Relaxed structures: Immm LiC(101) on P-4m2 AlInP2(100) [zincblende (110)]

3 cells of LiC(101) on 2 of AlInP2(100), with [11-1] along [010]; the film is strained by +1.9% and −3.7% in the plane and +0.5% along its normal. The learned potential PET-MAD placed the film on the substrate, for up to three pairs of terminations. DFT then relaxed up to 6 Å on each side of the interface, with the rest of the substrate held and the rest of the film rigid, and the same atoms of each slab alone.

The interface (10 Al, 42 C, 10 In, 42 Li and 20 P atoms), relaxed in r2SCAN+rVV10:
124
Lattice="3.9996 0 0 0 11.3759 0 0 0 53.76" pbc="T T F"
P 1.995 3.938 7.055
P 1.995 9.625 7.055
In 3.994 5.266 7.637
In 3.994 10.954 7.637
Al 2.001 2.82 9.143
Al 2.001 8.508 9.143
P 0 1.528 9.193
P 0 7.216 9.193
P 2.001 4.105 11.186
In 0.002 5.67 11.233
P 2.001 9.793 11.186
In 0.002 11.358 11.233
P 0 1.55 13.201
Al 2 2.844 13.201
P 0 7.238 13.201
Al 2 8.532 13.201
In 0 0 15.201
P 2 4.138 15.201
In 0 5.688 15.201
P 2 9.826 15.201
P 0 1.55 17.2
Al 2 2.844 17.2
P 0 7.238 17.2
Al 2 8.532 17.2
In 0 0 19.2
P 2 4.138 19.2
In 0 5.688 19.2
P 2 9.826 19.2
P 3.999 1.543 21.208
Al 2.001 2.84 21.189
P 3.994 7.242 21.213
Al 1.994 8.545 21.203
In 3.991 0.031 23.244
P 2.01 4.168 23.165
In 0.014 5.723 23.238
P 1.987 9.846 23.195
Al 1.958 2.794 25.079
Al 1.985 8.414 25.084
P 3.972 1.492 25.314
P 3.979 7.153 25.339
Li 3.568 5.137 26.593
C 1.65 3.932 26.797
C 2.052 9.29 26.877
Li 3.717 10.928 26.965
Li 1.164 1.938 27.67
C 1.191 4.339 27.89
Li 0.204 8.085 27.97
C 2.159 9.404 28.114
C 3.072 1.481 28.592
C 3.945 0.614 28.783
Li 2.991 3.517 28.951
Li 1.785 11.169 29.25
Li 0.908 5.228 30.033
C 0.329 7.507 30.137
Li 2.358 8.778 30.175
Li 3.643 1.196 30.824
C 2.767 4.424 31.047
C 3.49 3.421 31.248
C 0.596 7.629 31.357
C 2.272 10.716 31.372
C 1.587 0.385 31.451
Li 2.688 6.447 31.906
Li 1.412 2.58 31.961
Li 0.207 9.895 32.011
Li 2.022 0.045 33.543
Li 3.355 3.837 33.543
Li 0.688 7.629 33.543
C 2.015 2.112 34.266
C 1.158 3.015 34.262
C 3.348 5.904 34.266
C 2.491 6.806 34.262
C 0.681 9.696 34.266
C 3.825 10.598 34.262
Li 3.821 1.296 34.984
Li 1.155 5.088 34.984
Li 2.488 8.88 34.984
Li 1.695 2.657 36.531
Li 3.029 6.449 36.531
Li 0.362 10.241 36.531
C 3.498 1.835 37.25
C 0.832 5.627 37.25
C 2.165 9.418 37.25
C 0.355 0.932 37.255
C 1.688 4.724 37.255
C 3.022 8.516 37.255
Li 2.162 0.116 37.973
Li 3.495 3.908 37.973
Li 0.829 7.7 37.973
Li 0.036 1.477 39.52
Li 1.369 5.269 39.52
Li 2.702 9.061 39.52
C 1.839 0.655 40.238
C 0.029 3.544 40.243
C 3.172 4.447 40.238
C 1.362 7.336 40.243
C 0.506 8.239 40.238
C 2.695 11.128 40.243
Li 1.836 2.728 40.961
Li 3.169 6.52 40.961
Li 0.503 10.312 40.961
Li 2.4 0.27 42.498
Li 3.733 4.061 42.498
Li 1.067 7.854 42.498
C 2.319 2.292 43.206
C 1.604 3.309 43.223
C 3.653 6.084 43.206
C 2.938 7.101 43.223
C 0.986 9.876 43.206
C 0.271 10.893 43.223
Li 0.195 1.542 43.942
Li 1.528 5.335 43.942
Li 2.861 9.127 43.942
Li 2.083 2.882 45.495
Li 3.416 6.674 45.495
Li 0.75 10.466 45.495
C 0.689 1.122 46.218
C 3.971 2.139 46.205
C 2.022 4.914 46.218
C 1.304 5.931 46.205
C 3.355 8.706 46.218
C 2.637 9.723 46.205
Li 2.611 0.402 46.752
Li 3.944 4.194 46.752
Li 1.277 7.986 46.752

The strained slab of Immm LiC(101) alone (42 C and 42 Li atoms), relaxed in r2SCAN+rVV10:
84
Lattice="3.9996 0 0 0 11.3759 0 0 0 32" pbc="T T F"
Li 1.229 2.523 6.503
Li 2.562 6.314 6.502
Li 3.895 10.107 6.503
C 3.851 0.776 7.029
C 3.138 1.798 7.032
C 1.185 4.568 7.03
C 0.471 5.59 7.031
C 2.518 8.36 7.029
C 1.805 9.382 7.032
Li 1.726 0.027 7.758
Li 3.059 3.82 7.759
Li 0.392 7.611 7.758
Li 3.616 1.377 9.31
Li 0.949 5.169 9.31
Li 2.282 8.961 9.309
C 1.487 0.625 10.031
C 3.533 3.395 10.02
C 2.82 4.417 10.031
C 0.866 7.187 10.02
C 0.153 8.209 10.03
C 2.2 10.979 10.02
Li 1.401 2.64 10.746
Li 2.734 6.432 10.745
Li 0.068 10.224 10.745
Li 1.974 0.187 12.288
Li 3.308 3.979 12.288
Li 0.641 7.771 12.288
C 1.968 2.255 13.011
C 1.111 3.157 13.006
C 3.301 6.047 13.011
C 2.444 6.949 13.006
C 0.634 9.839 13.011
C 3.777 10.741 13.006
Li 3.774 1.438 13.729
Li 1.108 5.23 13.729
Li 2.441 9.022 13.729
Li 1.648 2.799 15.276
Li 2.981 6.591 15.276
Li 0.315 10.383 15.276
C 0.308 1.075 15.999
C 3.451 1.977 15.994
C 1.641 4.867 15.999
C 0.785 5.769 15.994
C 2.974 8.659 15.999
C 2.118 9.561 15.994
Li 2.115 0.258 16.717
Li 3.448 4.05 16.717
Li 0.782 7.842 16.717
Li 3.988 1.619 18.264
Li 1.322 5.412 18.264
Li 2.655 9.203 18.264
C 1.792 0.797 18.982
C 3.981 3.687 18.987
C 3.125 4.589 18.982
C 1.315 7.479 18.987
C 0.459 8.381 18.982
C 2.648 11.271 18.987
Li 1.789 2.87 19.705
Li 3.122 6.662 19.705
Li 0.455 10.454 19.705
Li 2.353 0.412 21.243
Li 3.686 4.204 21.243
Li 1.02 7.996 21.243
C 2.272 2.434 21.95
C 1.557 3.452 21.967
C 3.605 6.226 21.95
C 2.89 7.244 21.967
C 0.939 10.018 21.95
C 0.224 11.036 21.967
Li 0.148 1.685 22.686
Li 1.481 5.477 22.686
Li 2.814 9.269 22.686
Li 2.035 3.025 24.24
Li 3.369 6.817 24.24
Li 0.702 10.609 24.24
C 3.923 2.282 24.949
C 1.257 6.074 24.949
C 2.59 9.866 24.949
C 0.641 1.264 24.962
C 1.975 5.056 24.962
C 3.308 8.848 24.962
Li 2.563 0.544 25.497
Li 3.897 4.337 25.497
Li 1.23 8.129 25.497

The interface (10 Al, 42 C, 10 In, 42 Li and 20 P atoms), relaxed in r2SCAN+rVV10:
124
Lattice="3.9996 0 0 0 11.3759 0 0 0 53.76" pbc="T T F"
P 3.997 1.447 6.977
P 3.997 7.135 6.977
Al 1.998 2.474 7.651
Al 1.998 8.162 7.651
In 0.002 0.021 9.102
In 0.002 5.709 9.102
P 2 4.163 9.269
P 2 9.851 9.269
P 0.001 1.526 11.188
Al 2.001 2.829 11.246
P 0.001 7.214 11.188
Al 2.001 8.517 11.246
In 0 0 13.218
P 2 4.138 13.218
In 0 5.688 13.218
P 2 9.826 13.218
P 0 1.55 15.217
Al 2 2.844 15.217
P 0 7.238 15.217
Al 2 8.532 15.217
In 0 0 17.217
P 2 4.138 17.217
In 0 5.688 17.217
P 2 9.826 17.217
P 0 1.55 19.217
Al 2 2.844 19.217
P 0 7.238 19.217
Al 2 8.532 19.217
In 0.013 0.028 21.249
P 2.001 4.133 21.208
In 0.001 5.684 21.216
P 2.013 9.848 21.195
Al 2.033 2.88 23.235
P 0.012 7.263 23.204
Al 2.006 8.578 23.202
P 0.024 1.563 23.286
In 0.072 5.589 25.071
In 3.959 11.217 25.15
P 1.963 9.731 25.235
P 2.069 4.059 25.265
Li 1.686 7.892 26.783
Li 1.92 2.101 27.01
C 3.763 6.757 27.096
C 0.083 0.607 27.3
Li 3.337 4.654 27.745
C 3.204 7.047 28.178
C 0.468 0.39 28.467
C 1.254 4.137 28.603
C 2.112 3.249 28.764
Li 2.459 10.857 28.827
Li 1.183 6.198 29.058
Li 3.962 2.419 29.263
Li 3.113 7.672 30.357
Li 0.49 0.146 30.649
Li 1.784 3.878 30.83
C 2.987 9.701 30.999
C 0.967 6.958 31.209
C 2.388 10.758 31.283
C 0.36 2.109 31.445
C 1.712 5.968 31.351
C 3.677 3.15 31.499
Li 0.887 8.974 31.92
Li 2.255 1.359 32.109
Li 3.571 5.21 32.078
Li 0.135 2.743 33.608
Li 1.468 6.535 33.608
Li 2.801 10.326 33.608
C 2.794 1.018 34.331
C 1.938 1.92 34.326
C 0.128 4.81 34.331
C 3.271 5.712 34.326
C 1.461 8.602 34.331
C 0.605 9.504 34.326
Li 0.602 0.201 35.049
Li 1.935 3.993 35.049
Li 3.268 7.785 35.049
Li 2.475 1.563 36.596
Li 3.808 5.354 36.596
Li 1.142 9.146 36.596
C 0.279 0.74 37.314
C 2.468 3.63 37.319
C 1.612 4.532 37.314
C 3.801 7.422 37.319
C 2.945 8.324 37.314
C 1.135 11.214 37.319
Li 0.275 2.813 38.037
Li 1.608 6.605 38.037
Li 2.942 10.397 38.037
Li 0.816 0.383 39.584
Li 2.149 4.175 39.584
Li 3.482 7.966 39.584
C 0.809 2.45 40.307
C 3.952 3.352 40.303
C 2.142 6.242 40.307
C 1.285 7.144 40.303
C 3.475 10.034 40.307
C 2.619 10.936 40.303
Li 2.615 1.633 41.025
Li 3.949 5.425 41.025
Li 1.282 9.217 41.025
Li 0.513 2.967 42.563
Li 1.847 6.759 42.563
Li 3.18 10.551 42.563
C 3.099 1.198 43.27
C 2.384 2.215 43.287
C 0.433 4.989 43.27
C 3.717 6.007 43.287
C 1.766 8.781 43.27
C 1.051 9.799 43.287
Li 0.974 0.448 44.007
Li 2.308 4.24 44.007
Li 3.641 8.032 44.007
Li 2.862 1.788 45.56
Li 0.196 5.58 45.56
Li 1.529 9.372 45.56
C 1.468 0.028 46.282
C 0.751 1.045 46.269
C 2.801 3.82 46.282
C 2.084 4.837 46.269
C 0.135 7.612 46.282
C 3.417 8.629 46.269
Li 0.724 3.1 46.817
Li 2.057 6.892 46.817
Li 3.39 10.684 46.817
